Relaxed surfaces of Ni7PdSi8 (P-1)

Miller indices refer to the conventional cell with roughly a = 7.8 Å, b = 7.9 Å, c = 8.4 Å, alpha = 115.5°, beta = 115.3°, gamma = 94.5°. A slab's termination, or an adsorbate's site, needn't be the most stable one. Unless it was free, the lattice is the bulk crystal's, which may come from another functional.

A (-111) slab (42 Ni, 6 Pd and 48 Si atoms), relaxed in r2SCAN:
96
Lattice="8.7837 0 0 0.0044 10.3573 0 0 0 26.8872" pbc="T T F"
Si 3.11 8.628 7.34
Pd 0.986 2.486 7.388
Si 3.15 3.57 7.353
Ni 1.077 7.644 7.593
Si 8.293 0.641 7.904
Ni 1.685 5.147 7.876
Si 8.325 5.938 7.925
Ni 1.67 10.219 7.887
Si 6.537 4.344 8.22
Ni 4.337 5.197 8.338
Si 6.505 9.481 8.253
Ni 4.339 10.304 8.294
Si 2.798 1.536 8.744
Ni 4.804 7.862 8.721
Ni 4.785 2.728 8.755
Si 2.756 6.783 8.91
Ni 7.438 2.542 9.34
Si 0.606 3.743 9.286
Ni 7.474 7.72 9.367
Si 0.68 8.83 9.376
Si 5.77 6.147 9.838
Si 5.715 0.999 9.859
Ni 7.815 5.181 10.112
Ni 7.791 10.337 10.098
Si 3.835 9.453 10.294
Si 3.965 4.289 10.362
Ni 1.778 5.254 10.534
Ni 1.75 0.043 10.561
Pd 2.26 2.615 10.906
Ni 2.201 7.802 10.985
Si 0.039 1.699 11.06
Si 0.11 6.877 11.098
Si 7.042 3.491 11.476
Si 7.117 8.685 11.508
Ni 4.941 2.573 11.582
Pd 4.894 7.757 11.567
Ni 5.45 0.014 11.96
Ni 5.404 5.127 12
Si 3.332 0.897 12.176
Si 3.215 6.065 12.158
Si 1.389 4.259 12.609
Si 1.407 9.428 12.579
Ni 8.078 0.066 12.657
Ni 8.073 5.202 12.654
Ni 8.481 2.649 13.15
Si 6.445 6.713 13.245
Ni 8.498 7.826 13.185
Si 6.378 1.649 13.252
Si 4.524 3.564 13.636
Si 4.461 8.857 13.642
Ni 2.421 2.563 13.737
Ni 2.408 7.744 13.702
Ni 2.829 0.01 14.234
Ni 2.824 5.147 14.23
Si 0.729 0.953 14.279
Si 0.716 6.141 14.308
Si 7.57 4.315 14.712
Si 7.691 9.505 14.73
Ni 5.498 0.085 14.887
Ni 5.451 5.198 14.927
Ni 5.961 2.64 15.305
Pd 6.012 7.813 15.32
Si 3.859 1.721 15.411
Si 3.789 6.884 15.379
Si 2.08 3.513 15.827
Si 2.013 8.692 15.789
Ni 8.705 7.768 15.903
Pd 8.642 2.597 15.981
Ni 0.368 5.17 16.326
Ni 0.344 10.316 16.353
Si 6.936 0.923 16.526
Si 7.071 6.116 16.593
Ni 3.087 0.031 16.776
Ni 3.116 5.232 16.789
Si 5.187 4.213 17.028
Si 5.136 9.423 17.049
Ni 3.464 2.671 17.547
Si 1.442 6.74 17.511
Ni 3.432 7.85 17.521
Si 1.512 1.47 17.601
Si 8.151 8.786 17.977
Ni 6.116 2.485 18.133
Si 8.104 3.676 18.144
Ni 6.102 7.707 18.166
Ni 6.565 0.015 18.549
Ni 6.567 5.266 18.593
Si 4.401 6.089 18.634
Si 4.365 0.868 18.667
Ni 0.433 0.065 19.012
Si 2.609 4.571 18.984
Ni 0.452 5.35 19.001
Si 2.581 9.631 18.962
Ni 1.045 7.925 19.294
Si 7.752 1.642 19.535
Pd 1.132 2.726 19.499
Si 7.796 6.941 19.547

A (-111) slab (42 Ni, 6 Pd and 48 Si atoms), relaxed in r2SCAN:
96
Lattice="8.7837 0 0 0.0044 10.3573 0 0 0 26.8819" pbc="T T F"
Si 1.947 3.551 7.259
Si 1.986 8.713 7.391
Ni 8.747 2.496 7.527
Ni 8.783 7.625 7.547
Si 7.237 5.88 7.759
Si 7.192 0.826 7.853
Ni 0.563 5.12 7.909
Ni 0.53 10.315 7.885
Si 5.476 4.374 8.226
Si 5.383 9.64 8.178
Ni 3.205 5.168 8.369
Ni 3.208 10.336 8.416
Pd 3.795 2.63 8.571
Ni 3.676 7.875 8.766
Si 1.602 1.617 8.851
Si 1.664 6.788 8.877
Pd 6.401 7.733 9.215
Ni 6.452 2.55 9.35
Si 8.466 3.609 9.371
Si 8.543 8.803 9.367
Si 4.641 6.123 9.891
Si 4.745 0.952 9.973
Ni 6.79 5.118 10.041
Ni 6.852 10.348 10.031
Si 2.86 4.192 10.386
Si 2.864 9.374 10.401
Ni 0.772 0.067 10.519
Ni 0.786 5.219 10.502
Ni 1.187 2.621 10.961
Si 7.896 6.783 11.016
Ni 1.19 7.787 11.001
Si 7.855 1.684 11.084
Si 5.924 8.752 11.427
Si 5.983 3.482 11.462
Ni 3.862 2.55 11.607
Ni 3.855 7.719 11.569
Ni 4.332 5.128 11.997
Si 2.23 0.911 12.101
Ni 4.323 10.334 12.066
Si 2.22 6.11 12.152
Si 0.298 4.302 12.521
Si 0.399 9.469 12.564
Ni 6.977 0.053 12.663
Ni 6.963 5.184 12.664
Ni 7.404 2.626 13.149
Pd 7.451 7.795 13.145
Si 5.247 6.782 13.229
Si 5.314 1.65 13.254
Si 3.474 8.707 13.628
Pd 1.337 2.562 13.737
Si 3.541 3.576 13.653
Ni 1.384 7.732 13.733
Ni 1.825 5.173 14.217
Ni 1.811 10.304 14.219
Si 8.389 0.888 14.318
Si 8.49 6.055 14.361
Si 6.568 4.248 14.73
Ni 4.465 0.024 14.816
Si 6.558 9.446 14.78
Ni 4.456 5.23 14.885
Ni 4.933 2.638 15.313
Ni 4.926 7.807 15.275
Si 2.805 6.875 15.419
Si 2.864 1.605 15.455
Si 0.933 8.673 15.798
Ni 7.598 2.571 15.881
Si 0.892 3.574 15.866
Ni 7.601 7.737 15.921
Ni 8.002 5.139 16.38
Ni 8.016 10.29 16.363
Si 5.924 0.983 16.481
Si 5.928 6.166 16.496
Ni 1.998 5.239 16.841
Ni 1.936 0.009 16.851
Si 4.043 9.405 16.909
Si 4.147 4.234 16.991
Si 0.245 1.554 17.515
Si 0.322 6.748 17.51
Ni 2.336 7.808 17.532
Pd 2.387 2.625 17.667
Si 7.124 3.569 18.005
Si 7.187 8.74 18.031
Ni 5.112 2.482 18.116
Pd 4.993 7.727 18.311
Ni 5.58 0.021 18.465
Ni 5.583 5.19 18.513
Si 3.405 0.717 18.704
Si 3.312 5.983 18.656
Ni 8.258 0.042 18.997
Ni 8.225 5.237 18.973
Si 1.596 9.531 19.029
Si 1.551 4.477 19.123
Ni 0.005 2.733 19.335
Ni 0.041 7.862 19.355
Si 6.802 1.644 19.491
Si 6.841 6.806 19.623

A (01-1) slab (28 Ni, 4 Pd and 32 Si atoms), relaxed in r2SCAN with the first 23 atoms held:
64
Lattice="7.6531 0 0 -3.5058 7.735 0 0 0 27.348" pbc="T T F"
Ni 6.062 2.623 11.315
Ni 4.435 0.481 11.717
Si 6.689 0.379 11.906
Ni 2.151 4.137 12.113
Si 0.619 5.976 12.274
Si 2.224 0.047 12.385
Ni 0.637 1.897 12.562
Si 3.78 5.723 12.796
Ni -1.589 5.581 13.001
Pd 4.443 3.402 13.386
Si -0.859 3.3 13.565
Ni 2.163 7 13.783
Si 4.221 1.075 13.944
Si 2.089 3.062 14.11
Ni 0.641 4.872 14.271
Si 7.169 0.837 14.488
Pd 1.867 0.735 14.668
Ni 4.392 6.291 15.052
Si -0.976 6.149 15.257
Ni 5.673 2.24 15.492
Si 4.086 4.09 15.668
Si 2.185 5.896 15.779
Ni 4.158 0.001 15.94
Ni -1.579 3.525 7.391
Si 2.882 7.053 7.396
Si 4.808 5.427 7.564
Ni 5.011 1.074 7.778
Si 0.236 4.56 7.992
Pd 2.572 4.617 8.006
Si 3.254 2.263 8.493
Ni 0.977 2.407 8.499
Si 0.65 0.061 8.821
Ni -1.232 6.041 8.984
Si 6.451 2.062 9.11
Si 0.386 7.591 9.312
Ni 4.781 3.897 9.404
Ni 2.612 7.468 9.764
Ni 0.928 5.348 10.127
Si 3.191 5.242 10.318
Ni 2.21 1.114 10.374
Si 0.667 3.05 10.623
Si -1.284 4.845 10.858
Ni -2.835 6.752 10.964
Si 3.732 2.701 11.054
Si -0.363 3.751 16.158
Ni 1.898 3.643 16.341
Ni 0.234 1.511 16.679
Si 2.557 1.42 16.996
Ni -1.988 5.103 17.07
Si 4.12 6.989 17.237
Si 5.665 1.073 17.41
Ni 4.082 3.03 17.667
Ni 1.867 6.512 17.909
Si -0.443 6.677 17.875
Ni 0.199 4.449 18.294
Ni 1.422 0.407 18.707
Si 2.387 4.265 18.746
Si -0.04 2.208 18.896
Ni 4.109 5.704 19.034
Si 5.725 4.049 19.181
Ni 5.41 1.804 19.478
Si 3.053 1.88 19.507
Si 2.988 7.54 19.778
Pd 0.482 7.433 19.936

A (001) slab (28 Ni, 4 Pd and 32 Si atoms), relaxed in r2SCAN:
64
Lattice="7.6531 0 0 -0.6617 7.6417 0 0 0 26.0433" pbc="T T F"
Pd 6.075 5.041 7.115
Si 0.75 4.235 7.198
Si 3.691 4.667 7.191
Si 4.704 0.404 7.284
Si 0.39 0.891 7.339
Ni 2.587 1.239 7.397
Ni 4.788 2.645 7.392
Ni 0.708 6.5 7.418
Ni 6.357 1.158 8.842
Si 6.376 3.43 8.813
Si 6.646 6.621 8.844
Ni 0.93 2.631 8.851
Si 3.178 2.838 8.88
Ni 2.187 4.983 8.923
Ni 4.404 6.417 8.859
Si 2.226 7.253 8.884
Si 4.786 0.43 10.451
Si 0.3 1.003 10.498
Ni 2.556 1.226 10.543
Ni 4.842 2.674 10.514
Si 0.606 4.189 10.5
Si 3.817 4.77 10.478
Ni 6.079 5.018 10.511
Ni 0.642 6.467 10.472
Si 3.233 2.88 12.143
Si 2.11 7.207 12.111
Ni 6.356 1.184 12.155
Ni 0.922 2.63 12.165
Si 6.369 3.454 12.192
Ni 2.169 4.95 12.17
Pd 4.457 6.432 12.208
Si 6.807 6.649 12.183
Pd 2.555 1.215 13.835
Si 4.902 0.44 13.932
Si 0.205 0.999 13.861
Ni 4.842 2.698 13.873
Si 0.643 4.194 13.852
Si 3.779 4.768 13.901
Ni 6.089 5.018 13.879
Ni 0.655 6.464 13.889
Ni 0.932 2.63 15.532
Si 6.406 3.458 15.543
Ni 2.169 4.974 15.53
Ni 4.456 6.422 15.501
Si 6.712 6.645 15.546
Ni 6.37 1.181 15.572
Si 3.195 2.878 15.566
Si 2.226 7.218 15.593
Ni 4.824 2.665 17.12
Si 4.786 0.394 17.16
Si 0.365 1.026 17.199
Ni 2.607 1.231 17.184
Si 0.635 4.218 17.23
Si 3.834 4.809 17.163
Ni 6.082 5.016 17.192
Ni 0.655 6.49 17.201
Ni 6.304 1.148 18.626
Ni 4.425 6.408 18.646
Ni 2.224 5.002 18.651
Si 6.622 6.756 18.704
Si 6.261 3.413 18.845
Si 2.307 7.244 18.759
Pd 0.937 2.606 18.928
Si 3.321 2.98 18.852

A (100) slab (28 Ni, 4 Pd and 32 Si atoms), relaxed in r2SCAN with the first 24 atoms held:
64
Lattice="7.6702 0 0 -3.5029 7.7243 0 0 0 27.3676" pbc="T T F"
Si 2.896 4.784 11.269
Ni 1.884 0.785 11.456
Si 0.332 2.693 11.536
Si -1.637 4.472 11.793
Ni 4.508 6.323 11.942
Si 3.455 2.338 12.169
Ni 5.715 2.264 12.359
Ni 4.093 0.083 12.711
Si 2.854 7.696 12.801
Ni 1.881 3.75 13.129
Si 0.26 5.522 13.263
Si -1.576 7.351 13.46
Pd 0.334 1.531 13.591
Si 3.525 5.233 13.777
Ni -1.918 5.137 14.01
Ni 4.109 3.024 14.394
Si 6.336 2.929 14.627
Pd 1.856 6.63 14.813
Si 3.767 0.81 14.944
Si 1.931 2.639 15.14
Ni 0.31 4.411 15.274
Si 7.007 0.465 15.603
Ni 1.601 0.354 15.693
Ni 4.146 5.897 16.045
Si -0.192 1.027 7.459
Ni 2.091 0.925 7.685
Si -0.554 6.594 7.923
Ni -2.888 6.711 7.911
Pd 6.039 2.795 8.204
Si 4.351 4.535 8.27
Si 2.541 6.352 8.458
Ni 4.49 0.356 8.739
Si 0.136 4.335 8.693
Ni 2.297 4.109 9.169
Ni 0.66 1.994 9.448
Si 2.939 1.86 9.547
Ni -1.605 5.509 9.786
Si -3.159 7.462 9.972
Si 6.035 1.523 10.169
Ni 4.485 3.407 10.344
Si -0.065 7.101 10.502
Ni 2.244 7.003 10.693
Ni 0.602 4.905 11.078
Si -1.248 5.853 16.246
Ni 5.334 1.808 16.466
Si 3.81 3.69 16.591
Si 1.85 5.431 16.856
Ni 0.294 7.408 16.964
Si -0.701 3.339 17.064
Ni 1.561 3.181 17.284
Ni -0.132 1.154 17.713
Si 2.175 0.984 18.018
Ni 5.425 4.724 17.97
Si 3.729 6.552 18.31
Si 5.348 0.69 18.544
Ni 3.77 2.562 18.523
Ni 1.542 6.118 18.927
Si -0.725 6.329 18.896
Ni -0.092 4.095 19.146
Si 2.05 3.819 19.524
Ni -2.453 7.593 19.588
Si 5.642 3.032 19.671
Si 0.18 1.938 20.03
Pd 4.008 4.893 20.068

A (010) slab (28 Ni, 4 Pd and 32 Si atoms), relaxed in r2SCAN with the first 23 atoms held:
64
Lattice="7.6531 0 0 3.4856 7.7321 0 0 0 27.3442" pbc="T T F"
Ni 9.57 6.577 11.31
Ni 4.413 0.97 11.751
Si 6.697 1.073 11.977
Ni 5.657 5.074 12.097
Si 4.136 3.218 12.263
Si 2.205 1.392 12.462
Ni 4.147 7.304 12.57
Si 7.266 3.476 12.789
Ni 1.914 3.614 12.989
Pd 7.949 5.792 13.38
Si 10.3 5.894 13.559
Ni 5.673 2.136 13.785
Si 4.106 0.372 13.957
Si 5.595 6.239 14.042
Ni 4.142 4.313 14.25
Si 7.294 0.614 14.486
Ni 1.895 0.725 14.671
Ni 7.941 2.863 15.035
Si 2.542 2.973 15.219
Ni 9.179 7.006 15.456
Si 5.73 3.215 15.749
Si 7.727 5.08 15.664
Ni 4.162 1.451 15.921
Si 5.857 2.611 7.266
Ni 9.765 5.354 7.467
Si 8.066 3.736 7.643
Ni 4.875 0.548 7.748
Si 4.009 4.359 7.807
Ni 6.119 4.722 8.269
Ni 4.437 6.684 8.47
Si 6.69 6.968 8.486
Si 0.81 1.304 8.862
Ni 2.222 3.226 8.869
Si 9.888 7.082 8.93
Si 3.721 1.609 9.375
Ni 8.279 5.374 9.376
Pd 6.132 1.737 9.699
Ni 4.427 3.885 10.127
Si 6.733 4.022 10.346
Ni 2.176 0.247 10.498
Si 4.122 6.134 10.607
Si 2.207 4.336 10.818
Ni 8.358 2.435 10.978
Si 7.273 6.494 11.063
Si 3.041 5.436 16.173
Pd 5.398 5.525 16.342
Ni 3.744 7.711 16.655
Si 2.569 0.114 16.949
Ni 9.186 4.024 17.105
Si 7.63 2.206 17.245
Si 5.69 0.402 17.399
Ni 7.624 6.205 17.635
Si 3.106 2.506 17.878
Ni 5.393 2.697 17.908
Ni 3.69 4.74 18.347
Ni 1.443 1.059 18.697
Si 5.909 4.937 18.87
Si 3.463 6.996 18.883
Ni 7.618 3.474 19.062
Si 9.201 5.15 19.172
Si 6.559 7.306 19.48
Ni 8.911 7.394 19.464
Si 6.5 1.647 19.791
Pd 4 1.755 19.943

A (1-11) slab (42 Ni, 6 Pd and 48 Si atoms), relaxed in r2SCAN with the first 34 atoms held:
96
Lattice="8.7767 0 0 -0.0256 10.3573 0 0 0 26.9512" pbc="T T F"
Si 3.685 6.746 11.16
Ni 7.68 2.558 11.541
Si 5.559 3.518 11.466
Si 5.535 8.723 11.538
Ni 7.62 7.738 11.56
Si 0.561 0.889 12.125
Ni 7.192 5.158 12.061
Ni 7.201 10.318 12.066
Si 0.509 6.055 12.23
Si 2.502 4.317 12.481
Ni 4.587 0.054 12.645
Si 2.45 9.483 12.586
Ni 4.596 5.214 12.65
Si 6.253 1.649 13.173
Ni 4.168 2.635 13.151
Si 6.229 6.854 13.245
Ni 4.108 7.814 13.17
Si 8.103 3.626 13.551
Si 8.115 8.7 13.614
Pd 1.481 2.575 13.703
Ni 1.452 7.748 13.748
Ni 1.02 10.301 14.244
Si 3.214 0.907 14.329
Ni 1.038 5.179 14.271
Si 3.133 6.131 14.329
Si 4.958 4.29 14.708
Si 5.013 9.424 14.707
Ni 7.133 0.018 14.766
Ni 7.126 5.254 14.793
Pd 6.691 2.622 15.334
Ni 6.694 7.807 15.289
Si 0.031 6.854 15.422
Si 0.069 1.571 15.485
Si 1.917 8.7 15.791
Si 0.676 3.475 7.337
Si 0.721 8.71 7.405
Ni 2.709 2.491 7.531
Ni 2.733 7.609 7.567
Ni 2.137 0.004 7.82
Ni 2.133 5.062 7.843
Si 4.257 5.824 7.833
Si 4.273 0.818 7.915
Si 6.077 4.32 8.243
Si 6.081 9.638 8.186
Ni 8.281 0.016 8.362
Ni 8.258 5.12 8.352
Ni 7.784 2.686 8.76
Si 1.027 6.722 8.759
Ni 7.837 7.884 8.789
Si 1.063 1.619 8.888
Si 3.082 8.96 9.246
Si 3.094 3.633 9.339
Pd 5.112 7.724 9.264
Ni 5.113 2.555 9.359
Si 6.841 1 9.927
Si 6.892 6.124 9.916
Ni 4.761 0.014 10.091
Ni 4.755 5.127 10.065
Si 8.662 4.205 10.374
Si 8.589 9.455 10.379
Ni 2.016 0.094 10.524
Ni 1.962 5.2 10.486
Pd 1.535 7.787 10.946
Ni 1.579 2.62 10.951
Si 3.697 1.711 11.084
Ni 3.979 2.573 15.889
Si 1.891 3.528 15.885
Ni 4.026 7.751 15.924
Ni 3.576 5.151 16.353
Ni 3.553 10.301 16.357
Si 5.64 0.904 16.525
Si 5.689 6.138 16.477
Ni 0.921 0.005 16.861
Ni 0.886 5.24 16.853
Si 7.563 9.43 16.903
Si 7.565 4.266 17.003
Si 2.51 1.586 17.506
Ni 0.458 2.645 17.548
Si 2.516 6.778 17.496
Ni 0.487 7.829 17.52
Si 4.521 3.568 17.969
Si 4.459 8.778 18.036
Ni 6.579 2.505 18.129
Pd 6.626 7.721 18.287
Ni 6.094 0.04 18.502
Ni 6.079 5.167 18.493
Si 8.259 0.857 18.615
Si 8.351 5.994 18.677
Ni 3.401 5.211 18.94
Ni 3.412 0.116 18.971
Si 1.285 4.368 19.031
Si 1.224 9.67 19.059
Ni 2.873 2.714 19.33
Si 4.888 1.684 19.509
Pd 2.727 7.847 19.53
Si 4.847 6.731 19.62

A (011) slab (42 Ni, 6 Pd and 48 Si atoms), relaxed in r2SCAN with the first 38 atoms held:
96
Lattice="7.6531 0 0 2.8239 13.2864 0 0 0 26.3857" pbc="T T F"
Ni 5.673 6.301 11.007
Si 6.361 0.009 11.191
Ni 8.314 3.473 11.237
Si 7.727 9.79 11.162
Si 3.021 10.331 11.407
Pd 5.372 10.509 11.511
Ni 7.941 7.555 11.726
Si 2.542 7.743 11.831
Ni 2.172 1.306 11.943
Si 4.106 4.859 12.038
Si 5.73 8.218 12.168
Ni 7.664 11.772 12.263
Si 7.294 5.334 12.376
Ni 1.895 5.522 12.481
Pd 4.463 2.568 12.695
Si 6.814 2.746 12.799
Si 2.109 3.287 13.045
Ni 9.174 9.604 12.969
Si 3.475 13.068 13.016
Ni 4.162 6.776 13.199
Si 3.78 0.267 13.342
Ni 6.082 0.487 13.446
Ni 3.751 10.864 13.696
Si 6.036 11.067 13.841
Ni 5.693 4.658 13.885
Si 7.63 8.082 13.973
Si 9.197 11.586 14.101
Ni 0.657 1.724 14.188
Si 3.138 8.601 14.233
Ni 5.423 8.804 14.377
Ni 7.921 5.895 14.628
Si 2.57 6.114 14.732
Ni 5.012 12.892 14.874
Si 4.241 3.094 15.029
Si 5.699 6.6 15.058
Ni 7.652 10.064 15.104
Si 7.189 3.635 15.274
Pd 1.887 3.814 15.379
Ni 9.224 12.553 7.631
Si 7.934 2.975 7.804
Ni 0.952 0.637 8.148
Si 3.142 0.988 8.167
Si 7.481 11.318 8.189
Si 6.371 1.354 8.265
Si 3.366 11.655 8.474
Ni 5.635 7.712 8.568
Ni 8.381 4.914 8.708
Ni 5.487 12.115 8.823
Pd 7.937 9.083 8.932
Si 2.645 9.374 8.979
Ni 2.172 2.856 9.107
Si 5.54 9.872 9.067
Si 4.071 6.291 9.172
Ni 4.82 0.071 9.395
Si 7.425 6.784 9.45
Ni 2.018 7.135 9.648
Si 6.629 4.419 9.905
Ni 4.43 4.151 9.974
Ni 9.183 11.305 9.993
Si 0.629 1.459 10.184
Si 2.306 4.918 10.234
Si 3.825 1.974 10.347
Ni 4.133 8.386 10.383
Ni 6.101 2.202 10.466
Ni 3.739 12.561 10.787
Si 6.049 12.802 10.925
Ni 4.445 0.88 15.608
Si 6.697 1.11 15.713
Ni 9.158 7.905 15.777
Si 3.425 11.445 15.937
Si 2.235 1.536 16.005
Ni 4.189 5.098 16.094
Si 6.652 11.938 16.16
Ni 8.885 12.185 16.294
Pd 3.679 9.183 16.687
Si 5.998 9.43 16.672
Ni 5.699 2.971 16.799
Si 7.617 6.473 16.923
Si 9.106 9.931 16.874
Ni 0.627 0.134 17.031
Ni 5.398 7.21 17.147
Si 3.127 6.88 17.199
Ni 7.785 4.254 17.449
Ni 5.044 11.441 17.624
Si 2.252 4.771 17.803
Ni 7.636 8.573 17.813
Si 4.117 1.64 17.885
Si 5.754 5.108 17.928
Ni 1.903 2.431 18.036
Si 7.363 2.111 18.157
Ni 7.108 12.703 18.277
Si 6.371 0.056 18.516
Ni 4.079 3.779 18.458
Si 2.223 0.262 18.679
Si 6.756 10.428 18.835
Pd 9.034 11.029 18.901

A (10-1) slab (28 Ni, 4 Pd and 32 Si atoms), relaxed in r2SCAN with the first 24 atoms held:
64
Lattice="7.6702 0 0 3.5071 7.7344 0 0 0 27.3009" pbc="T T F"
Si 7.062 0.656 11.208
Ni 6.044 4.661 11.392
Si 4.495 2.752 11.481
Si 2.515 1.017 11.837
Ni 4.473 6.841 11.927
Si 7.618 3.112 12.11
Ni 2.208 3.237 12.272
Ni 8.272 5.374 12.665
Si 2.829 5.524 12.866
Ni 6.047 1.703 13.077
Si 7.991 7.617 13.232
Si 6.094 5.816 13.378
Pd 4.498 3.918 13.533
Si 7.622 0.172 13.768
Ni 2.223 0.257 13.972
Ni 8.256 2.419 14.324
Si 2.85 2.439 14.466
Ni 9.516 6.539 14.744
Si 7.93 4.709 14.847
Si 6.09 2.828 15.1
Ni 4.504 0.998 15.203
Si 3.5 5.097 15.481
Ni 5.764 5.117 15.623
Ni 4.127 7.279 15.975
Si 3.798 4.367 7.503
Ni 6.159 4.502 7.623
Ni 4.697 6.435 7.837
Si 7.123 6.524 7.768
Si 0.855 0.996 8.134
Ni 2.553 2.608 8.26
Si 4.305 1.179 8.477
Si 10.185 6.863 8.456
Ni 8.685 5.073 8.64
Ni 6.447 1.36 9.084
Ni 4.805 3.418 9.398
Si 7.087 3.604 9.468
Pd 6.064 7.69 9.73
Si 4.453 5.673 9.93
Si 2.526 3.882 10.063
Ni 0.958 2.068 10.277
Si 7.661 6.019 10.438
Ni 9.924 6.126 10.683
Ni 4.791 0.532 11.064
Si 6.415 7.34 16.19
Pd 1.818 3.641 16.432
Si 7.909 1.713 16.546
Si 9.516 7.656 16.721
Ni 7.962 5.82 16.881
Si 3.524 2.053 17.031
Ni 5.739 2.211 17.234
Ni 4.096 4.325 17.59
Ni 1.91 0.733 17.92
Si 6.359 4.467 17.948
Si 3.738 6.629 18.22
Ni 7.873 2.847 18.51
Si 9.594 4.73 18.654
Si 6.951 6.868 18.805
Ni 9.219 7.043 18.856
Ni 4.052 1.391 19.169
Si 6.209 1.549 19.448
Ni 5.224 5.607 19.513
Si 2.048 2.339 19.656
Si 4.137 3.631 19.896
Pd 0.488 0.488 20.034

A (110) slab (42 Ni, 6 Pd and 48 Si atoms), relaxed in r2SCAN with the first 40 atoms held:
96
Lattice="8.4814 0 0 0.0227 11.2929 0 0 0 26.8583" pbc="T T F"
Ni 7.034 1.088 11.245
Ni 2.806 1.739 11.29
Ni 7.065 6.69 11.261
Ni 2.869 7.402 11.258
Si 0.517 7.955 11.403
Si 0.489 2.341 11.523
Si 4.749 6.097 11.507
Si 4.751 0.407 11.575
Si 2.316 5.09 11.921
Si 6.512 3.274 11.957
Si 6.478 8.858 11.954
Si 2.349 10.843 11.955
Ni 8.418 4.537 12.224
Ni 4.225 9.528 12.23
Pd 8.439 10.229 12.239
Ni 4.218 3.871 12.258
Ni 1.255 1.083 13.318
Ni 5.455 1.749 13.284
Pd 1.257 6.684 13.303
Ni 5.471 7.385 13.312
Si 7.357 0.53 13.62
Si 3.161 2.346 13.585
Si 7.346 6.07 13.587
Si 3.218 8.055 13.588
Si 0.703 3.279 14.019
Si 4.922 5.213 13.967
Si 4.947 10.815 14.034
Si 0.697 8.958 14.138
Ni 6.867 3.881 14.251
Ni 2.639 4.532 14.296
Ni 6.826 9.511 14.283
Ni 2.631 10.223 14.281
Ni 3.897 1.038 15.366
Ni 8.183 1.75 15.364
Ni 3.889 6.73 15.351
Ni 8.142 7.38 15.396
Si 5.83 2.303 15.509
Si 1.581 0.446 15.613
Si 5.825 7.982 15.628
Si 1.606 6.048 15.68
Si 8.087 6.013 7.394
Ni 1.815 6.934 7.358
Ni 6.113 7.41 7.419
Si 3.837 8.041 7.466
Si 5.689 5.23 7.836
Si 1.219 3.378 7.915
Si 1.222 9.077 7.879
Si 5.409 10.109 7.869
Pd 3.319 4.549 8.17
Ni 7.547 3.937 8.304
Ni 7.502 9.451 8.279
Ni 3.191 10.129 8.305
Pd 4.497 0.937 9.166
Ni 0.186 7.405 9.212
Si 2.038 0.5 9.33
Ni 0.212 1.861 9.301
Ni 4.482 6.682 9.289
Si 6.398 2.378 9.41
Si 2.125 6.134 9.47
Si 6.384 7.995 9.537
Si 8.158 10.986 9.705
Si 3.933 3.167 9.94
Si 8.178 5.23 9.94
Si 3.94 8.881 9.952
Ni 1.553 3.891 10.228
Ni 5.778 4.563 10.184
Ni 1.568 9.551 10.194
Ni 5.885 10.189 10.253
Si 3.345 8.895 16.048
Si 7.599 10.798 16.048
Si 3.268 3.189 16.068
Si 7.645 5.2 16.056
Ni 1.001 3.867 16.315
Pd 5.273 4.565 16.313
Ni 1.074 9.533 16.337
Ni 5.209 10.203 16.279
Ni 2.067 1.75 17.342
Ni 6.514 6.737 17.313
Ni 2.227 7.387 17.301
Pd 6.313 1.05 17.461
Si 3.95 0.426 17.704
Si 8.352 2.397 17.746
Si 8.395 8.05 17.74
Si 4.092 6.036 17.852
Si 5.979 9.052 18.144
Ni 3.65 3.802 18.227
Si 1.743 5.048 18.229
Ni 3.591 9.479 18.237
Ni 7.948 10.19 18.202
Si 1.695 10.89 18.212
Ni 7.88 4.646 18.284
Si 6 3.362 18.413
Ni 0.694 6.69 19.278
Ni 4.96 7.46 19.269
Si 2.734 7.744 19.536
Si 6.936 6.325 19.557
